Relaxed structures: Pm-3m PrMg(110) on Pnma PtSi(101)

4 cells of PrMg(110) on 3 of PtSi(101), with [001] along [10-1]; the film is strained by +4.4% and −2.2% in the plane and −2.2% along its normal. The learned potential PET-MAD placed the film on the substrate, for up to three pairs of terminations. DFT then relaxed up to 6 Å on each side of the interface, with the rest of the substrate held and the rest of the film rigid, and the same atoms of each slab alone.

The interface (20 Mg, 20 Pr, 36 Pt and 36 Si atoms), relaxed in r2SCAN+rVV10:
112
Lattice="0 8.1648 0 -10.8184 0 0 0 0 38.4" pbc="T T F"
Si -9.918 5.942 7.283
Si -6.311 5.942 7.283
Si -2.705 5.942 7.283
Pt -9.918 0.203 7.415
Pt -6.312 0.203 7.415
Pt -2.706 0.203 7.415
Pt -8.12 4.354 7.378
Pt -4.514 4.354 7.378
Pt -0.908 4.354 7.378
Si -9.919 2.577 7.944
Si -6.313 2.577 7.944
Si -2.707 2.577 7.944
Si -8.114 0.484 8.849
Si -4.508 0.484 8.849
Si -0.901 0.484 8.849
Si -8.106 5.231 9.523
Si -4.5 5.231 9.523
Si -0.893 5.231 9.523
Pt -8.121 2.79 9.777
Pt -4.515 2.79 9.777
Pt -0.909 2.79 9.777
Pt -9.908 6.804 9.806
Pt -6.302 6.804 9.806
Pt -2.696 6.804 9.806
Pt -8.108 0.395 11.3
Pt -4.502 0.395 11.3
Pt -0.896 0.395 11.3
Pt -9.922 4.449 11.361
Pt -6.316 4.449 11.361
Pt -2.71 4.449 11.361
Si -9.914 2.035 11.478
Si -6.308 2.035 11.478
Si -2.702 2.035 11.478
Si -9.917 6.823 12.18
Si -6.311 6.823 12.18
Si -2.705 6.823 12.18
Si -8.114 4.743 12.952
Si -4.508 4.743 12.952
Si -0.901 4.743 12.952
Si -8.122 1.392 13.641
Si -4.491 1.392 13.641
Si -0.897 1.383 13.654
Pt -9.911 3.023 13.835
Pt -6.304 3.041 13.814
Pt -2.697 3.023 13.835
Pt -8.114 7.149 13.764
Pt -4.511 7.149 13.763
Pt -0.903 7.143 13.777
Pt -6.311 0.673 15.312
Pt -8.104 4.787 15.328
Pt -4.506 4.788 15.328
Pt -0.896 4.772 15.338
Pt -9.937 0.649 15.38
Pt -2.687 0.65 15.378
Si -9.925 6.397 15.607
Si -6.306 6.417 15.558
Si -2.687 6.398 15.607
Si -9.96 3.002 16.279
Si -6.307 3.038 16.269
Si -2.655 3.002 16.278
Si -8.101 0.977 17.057
Si -4.517 0.978 17.057
Si -0.897 0.932 17.444
Si -8.03 5.779 17.64
Si -4.582 5.78 17.64
Pt -8.146 3.34 17.774
Pt -4.468 3.341 17.774
Pt -0.899 3.355 17.827
Si -0.898 5.779 17.786
Pt -9.87 7.394 17.842
Pt -6.307 7.447 17.774
Pt -2.742 7.395 17.841
Mg -6.306 3.692 19.808
Pr -8.645 1.153 19.987
Pr -3.967 1.153 19.985
Mg -0.897 7.664 19.977
Pr -9.537 5.106 20.11
Pr -3.077 5.106 20.112
Mg -6.306 6.838 20.345
Mg -0.898 2.6 20.373
Mg -8.914 7.14 22.846
Mg -3.708 7.144 22.846
Mg -9.109 3.036 22.894
Mg -3.514 3.032 22.895
Pr -0.9 0.924 23.027
Pr -6.312 1.098 22.95
Pr -6.31 4.983 22.98
Pr -0.905 5.143 23.051
Pr -9.002 1.004 25.678
Pr -3.593 1.004 25.678
Mg -6.297 3.045 25.678
Mg -0.888 3.045 25.678
Pr -9.002 5.087 25.678
Pr -3.593 5.087 25.678
Mg -6.297 7.128 25.678
Mg -0.888 7.128 25.678
Pr -6.293 1.006 28.432
Pr -0.884 1.006 28.432
Pr -6.293 5.088 28.432
Pr -0.884 5.088 28.432
Mg -8.995 3.046 28.461
Mg -3.586 3.046 28.461
Mg -8.995 7.129 28.461
Mg -3.586 7.129 28.461
Pr -9.001 1.004 31.121
Pr -3.592 1.004 31.121
Mg -6.298 3.046 31.074
Mg -0.889 3.046 31.074
Pr -9.001 5.086 31.121
Pr -3.592 5.086 31.121
Mg -6.298 7.128 31.074
Mg -0.889 7.128 31.074

The strained slab of Pm-3m PrMg(110) alone (20 Mg and 20 Pr atoms), relaxed in r2SCAN+rVV10:
40
Lattice="0 8.1648 0 -10.8184 0 0 0 0 24" pbc="T T F"
Pr -9.01 1.023 6.634
Pr -3.549 1.021 6.643
Mg -6.279 3.019 6.589
Mg -0.871 3.108 6.598
Pr -8.958 5.104 6.642
Pr -3.601 5.106 6.634
Mg -0.87 7.102 6.588
Mg -6.28 7.191 6.597
Pr -6.264 1.028 9.298
Pr -0.876 1.019 9.268
Mg -8.983 3.052 9.274
Mg -3.566 3.076 9.273
Pr -6.285 5.102 9.267
Pr -0.855 5.111 9.299
Mg -3.574 7.134 9.275
Mg -8.976 7.158 9.273
Pr -8.967 1.022 12.009
Pr -3.558 1.022 12.009
Mg -6.263 3.064 12.009
Mg -0.853 3.064 12.009
Pr -8.967 5.105 12.009
Pr -3.558 5.105 12.009
Mg -6.263 7.146 12.009
Mg -0.853 7.146 12.009
Pr -6.259 1.024 14.763
Pr -0.85 1.024 14.763
Mg -8.96 3.065 14.792
Mg -3.551 3.065 14.792
Pr -6.259 5.107 14.763
Pr -0.85 5.107 14.763
Mg -8.96 7.147 14.792
Mg -3.551 7.147 14.792
Mg -6.263 3.064 17.405
Mg -0.854 3.064 17.405
Mg -6.263 7.147 17.405
Mg -0.854 7.147 17.405
Pr -8.966 1.022 17.452
Pr -3.557 1.022 17.452
Pr -8.966 5.104 17.452
Pr -3.557 5.104 17.452
